Relaxed structures from a DFT study of CO adsorbed on Ir(211)

They can include metastable forms and reference structures, such as a clean host or a free molecule. Learned potentials proposed many of the starting structures, and made any amorphous part.

A slab (CIr72O), relaxed in rev-vdW-DF2 with the first 36 atoms held:
74
Lattice="10.5678 0 0 -2.1136 10.3543 0 0 0 25" pbc="T T F"
Ir 9.511 0.863 6
Ir 7.397 2.589 6
Ir 5.284 4.314 6
Ir 3.17 6.04 6
Ir 1.057 7.766 6
Ir -1.057 9.492 6
Ir 3.523 0 6.788
Ir 1.409 1.726 6.788
Ir -0.705 3.451 6.788
Ir 7.75 5.177 6.788
Ir 5.636 6.903 6.788
Ir 3.523 8.629 6.788
Ir 5.988 0.863 7.575
Ir 3.875 2.589 7.575
Ir 1.761 4.314 7.575
Ir -0.352 6.04 7.575
Ir 8.102 7.766 7.575
Ir 5.988 9.492 7.575
Ir 0 0 8.363
Ir 8.454 1.726 8.363
Ir 6.341 3.451 8.363
Ir 4.227 5.177 8.363
Ir 2.114 6.903 8.363
Ir 0 8.629 8.363
Ir 2.466 0.863 9.151
Ir 0.352 2.589 9.151
Ir 8.806 4.314 9.151
Ir 6.693 6.04 9.151
Ir 4.579 7.766 9.151
Ir 2.466 9.492 9.151
Ir 7.045 0 9.938
Ir 4.932 1.726 9.938
Ir 2.818 3.451 9.938
Ir 0.705 5.177 9.938
Ir -1.409 6.903 9.938
Ir 7.045 8.629 9.938
Ir 9.495 0.844 10.715
Ir 7.382 2.568 10.723
Ir 5.267 4.295 10.723
Ir 3.155 6.02 10.715
Ir 1.042 7.747 10.718
Ir -1.072 9.473 10.718
Ir 1.392 1.7 11.456
Ir 9.845 3.425 11.454
Ir 7.729 5.152 11.452
Ir 5.614 6.879 11.453
Ir 3.501 8.607 11.456
Ir 1.39 10.331 11.46
Ir 5.979 0.878 12.271
Ir 3.891 2.582 12.272
Ir 1.779 4.314 12.264
Ir -0.349 6.049 12.253
Ir 8.11 7.77 12.253
Ir 5.984 9.509 12.264
Ir 10.564 -0.001 13.142
Ir 8.454 1.731 13.145
Ir 6.344 3.456 13.137
Ir 4.233 5.178 13.145
Ir 2.113 6.899 13.142
Ir 0.001 8.63 13.151
Ir 2.439 0.848 13.775
Ir 0.337 2.573 13.774
Ir 8.796 4.308 13.774
Ir 6.688 6.029 13.773
Ir 4.567 7.747 13.774
Ir 2.457 9.463 13.775
Ir 2.735 3.396 14.501
Ir 0.642 5.103 14.495
Ir 9.1 6.832 14.504
Ir 6.985 8.553 14.495
Ir 4.894 10.261 14.5
Ir 4.891 1.674 14.596
C 5.033 1.838 16.442
O 5.135 1.958 17.589

A slab (CIr72O), relaxed in rev-vdW-DF2 with the first 36 atoms held:
74
Lattice="10.5678 0 0 -2.1136 10.3543 0 0 0 25" pbc="T T F"
Ir 9.511 0.863 6
Ir 7.397 2.589 6
Ir 5.284 4.314 6
Ir 3.17 6.04 6
Ir 1.057 7.766 6
Ir -1.057 9.492 6
Ir 3.523 0 6.788
Ir 1.409 1.726 6.788
Ir -0.705 3.451 6.788
Ir 7.75 5.177 6.788
Ir 5.636 6.903 6.788
Ir 3.523 8.629 6.788
Ir 5.988 0.863 7.575
Ir 3.875 2.589 7.575
Ir 1.761 4.314 7.575
Ir -0.352 6.04 7.575
Ir 8.102 7.766 7.575
Ir 5.988 9.492 7.575
Ir 0 0 8.363
Ir 8.454 1.726 8.363
Ir 6.341 3.451 8.363
Ir 4.227 5.177 8.363
Ir 2.114 6.903 8.363
Ir 0 8.629 8.363
Ir 2.466 0.863 9.151
Ir 0.352 2.589 9.151
Ir 8.806 4.314 9.151
Ir 6.693 6.04 9.151
Ir 4.579 7.766 9.151
Ir 2.466 9.492 9.151
Ir 7.045 0 9.938
Ir 4.932 1.726 9.938
Ir 2.818 3.451 9.938
Ir 0.705 5.177 9.938
Ir -1.409 6.903 9.938
Ir 7.045 8.629 9.938
Ir 9.496 0.843 10.718
Ir 7.382 2.569 10.72
Ir 5.267 4.296 10.718
Ir 3.158 6.021 10.716
Ir 1.041 7.747 10.716
Ir -1.072 9.475 10.716
Ir 1.386 1.702 11.455
Ir 9.845 3.425 11.456
Ir 7.727 5.154 11.456
Ir 5.618 6.876 11.455
Ir 3.502 8.6 11.457
Ir 1.385 10.328 11.457
Ir 5.993 0.868 12.256
Ir 3.877 2.594 12.257
Ir 1.765 4.327 12.259
Ir -0.347 6.046 12.253
Ir 8.113 7.771 12.259
Ir 5.993 9.495 12.257
Ir 4.221 5.173 13.145
Ir 2.12 6.909 13.13
Ir 0.004 8.636 13.129
Ir 8.452 10.347 13.145
Ir 8.455 1.724 13.151
Ir 6.339 3.452 13.15
Ir 2.453 0.853 13.778
Ir 0.339 2.561 13.777
Ir 8.782 4.284 13.764
Ir 6.668 6.023 13.777
Ir 4.572 7.75 13.778
Ir 2.46 9.484 13.776
Ir 4.869 1.656 14.5
Ir 2.755 3.38 14.5
Ir 0.637 5.119 14.547
Ir 9.115 6.825 14.547
Ir 6.987 8.553 14.5
Ir 4.876 10.279 14.501
C 0.033 6.514 15.924
O 0.366 6.921 16.978

A slab (CIr72O), relaxed in rev-vdW-DF2 with the first 36 atoms held:
74
Lattice="10.5678 0 0 -2.1136 10.3543 0 0 0 25" pbc="T T F"
Ir 9.511 0.863 6
Ir 7.397 2.589 6
Ir 5.284 4.314 6
Ir 3.17 6.04 6
Ir 1.057 7.766 6
Ir -1.057 9.492 6
Ir 3.523 0 6.788
Ir 1.409 1.726 6.788
Ir -0.705 3.451 6.788
Ir 7.75 5.177 6.788
Ir 5.636 6.903 6.788
Ir 3.523 8.629 6.788
Ir 5.988 0.863 7.575
Ir 3.875 2.589 7.575
Ir 1.761 4.314 7.575
Ir -0.352 6.04 7.575
Ir 8.102 7.766 7.575
Ir 5.988 9.492 7.575
Ir 0 0 8.363
Ir 8.454 1.726 8.363
Ir 6.341 3.451 8.363
Ir 4.227 5.177 8.363
Ir 2.114 6.903 8.363
Ir 0 8.629 8.363
Ir 2.466 0.863 9.151
Ir 0.352 2.589 9.151
Ir 8.806 4.314 9.151
Ir 6.693 6.04 9.151
Ir 4.579 7.766 9.151
Ir 2.466 9.492 9.151
Ir 7.045 0 9.938
Ir 4.932 1.726 9.938
Ir 2.818 3.451 9.938
Ir 0.705 5.177 9.938
Ir -1.409 6.903 9.938
Ir 7.045 8.629 9.938
Ir 9.502 0.846 10.711
Ir 7.381 2.568 10.718
Ir 5.267 4.295 10.718
Ir 3.155 6.028 10.711
Ir 1.038 7.746 10.719
Ir -1.072 9.469 10.719
Ir 1.393 1.701 11.454
Ir 9.841 3.425 11.45
Ir 7.711 5.13 11.475
Ir 5.615 6.876 11.45
Ir 3.502 8.608 11.454
Ir 1.385 10.324 11.463
Ir 1.772 4.323 12.248
Ir 5.995 9.504 12.248
Ir 5.993 0.866 12.251
Ir 3.877 2.594 12.251
Ir -0.352 6.046 12.257
Ir 8.108 7.767 12.257
Ir 10.557 0 13.137
Ir 8.468 1.729 13.137
Ir 4.227 5.191 13.136
Ir 2.116 6.893 13.136
Ir 0.005 8.635 13.143
Ir 6.366 3.483 13.293
Ir 2.438 0.845 13.783
Ir 0.349 2.572 13.778
Ir 8.839 4.313 13.783
Ir 6.685 6.072 13.783
Ir 4.564 7.76 13.778
Ir 2.454 9.461 13.783
Ir 4.865 1.644 14.508
Ir 2.748 3.39 14.494
Ir 0.665 5.109 14.498
Ir 9.111 6.845 14.506
Ir 6.986 8.576 14.498
Ir 4.886 10.274 14.494
C 6.024 3.064 15.322
O 6.381 3.502 16.355
